Relaxed surfaces of W2PFO8 (C2)

Miller indices refer to the conventional cell with roughly a = 19.9 Å, b = 5.2 Å, c = 6.5 Å, beta = 99.7°. A slab's termination, or an adsorbate's site, needn't be the most stable one. Unless it was free, the lattice is the bulk crystal's, which may come from another functional.

A (100) slab (4 F, 32 O, 4 P and 8 W atoms), relaxed in r2SCAN+rVV10:
48
Lattice="5.2241 0 0 0 6.4802 0 0 0 33.9025" pbc="T T F"
F 1.177 3.766 7.475
O 3.948 0.23 8.092
O 2.755 2.616 8.902
P 1.375 3.272 8.914
O 0.271 2.248 9.139
W 3.902 1.109 9.531
O 1.288 4.457 9.812
O 2.399 0.387 10.315
O 5.009 0.048 10.603
O 3.922 2.417 11.388
W 1.295 5.784 11.475
O 2.877 4.836 11.953
O 0.261 4.46 12.291
O 1.322 0.399 12.826
W 3.906 3.497 12.752
O 2.401 2.744 13.626
O 5.014 2.413 13.893
O 3.88 4.795 14.445
W 1.287 1.684 14.686
O 2.863 0.53 15.111
O 0.128 0.186 15.278
P 3.982 5.996 15.317
O 1.311 2.559 16.129
F 3.848 5.529 16.774
F 3.848 2.598 17.129
O 1.311 5.568 17.773
O 0.128 1.461 18.624
P 3.982 2.132 18.586
O 2.863 1.117 18.791
W 1.287 6.444 19.216
O 3.88 3.332 19.458
O 5.014 5.715 20.009
O 2.401 5.383 20.277
O 1.322 1.248 21.076
W 3.906 4.631 21.15
O 0.261 3.668 21.611
O 2.877 3.291 21.95
W 1.295 2.343 22.427
O 3.922 5.711 22.515
O 5.009 1.599 23.299
O 2.399 1.261 23.588
O 1.288 3.67 24.091
W 3.902 0.538 24.372
O 0.271 5.879 24.763
P 1.375 4.855 24.989
O 2.755 5.511 25
O 3.948 1.417 25.811
F 1.177 4.361 26.427

A (100) slab (6 F, 48 O, 6 P and 12 W atoms), relaxed in r2SCAN+rVV10 with the first 28 atoms held:
72
Lattice="5.2241 0 0 0 6.4802 0 0 0 43.752" pbc="T T F"
O 1.312 2.601 16.086
F 3.861 5.515 16.683
F 3.861 2.613 17.22
O 1.312 5.527 17.817
O 0.083 1.385 18.696
P 3.964 2.105 18.659
O 2.808 1.136 18.826
W 1.283 6.393 19.248
O 3.902 3.278 19.562
O 5.096 5.619 20.089
O 2.481 5.4 20.284
O 1.317 1.226 21.196
W 3.889 4.599 21.229
O 0.215 3.602 21.742
O 2.827 3.317 22.01
W 1.277 2.32 22.523
O 3.929 5.693 22.556
O 5.093 1.519 23.468
O 2.483 1.3 23.663
O 1.29 3.641 24.19
W 3.895 0.527 24.504
O 0.196 5.783 24.926
P 1.352 4.814 25.093
O 2.695 5.534 25.056
O 3.924 1.393 25.935
F 1.249 4.306 26.532
F 1.249 1.404 27.069
O 3.924 4.318 27.666
F 1.189 3.769 7.406
O 3.964 0.265 8.037
O 2.769 2.649 8.855
P 1.387 3.303 8.854
O 0.286 2.279 9.097
W 3.915 1.14 9.478
O 1.297 4.504 9.729
O 2.41 0.418 10.258
O 5.02 0.077 10.553
O 3.932 2.428 11.34
W 1.307 5.812 11.415
O 2.891 4.85 11.87
O 0.281 4.473 12.214
W 3.919 3.527 12.688
O 1.341 0.414 12.778
O 2.422 2.783 13.582
O 5.033 2.449 13.842
O 3.902 4.864 14.339
W 1.301 1.726 14.643
O 2.886 0.579 15.073
O 0.151 0.222 15.24
P 4.002 6.036 15.248
O 2.763 0.217 28.512
P 1.39 0.883 28.504
O 0.274 6.34 28.679
W 3.913 5.194 29.109
O 1.29 2.055 29.413
O 2.421 4.47 29.91
O 5.034 4.136 30.17
O 3.953 0.025 30.974
W 1.307 3.392 31.064
O 2.893 2.446 31.538
O 0.279 2.069 31.882
W 3.919 1.107 32.337
O 1.32 4.491 32.412
O 2.408 0.362 33.199
O 5.022 0.021 33.494
O 3.909 2.416 34.023
W 1.303 5.779 34.274
O 2.898 4.64 34.655
P 3.999 3.616 34.898
O 0.157 4.27 34.897
O 1.352 0.174 35.715
F 3.801 3.15 36.346
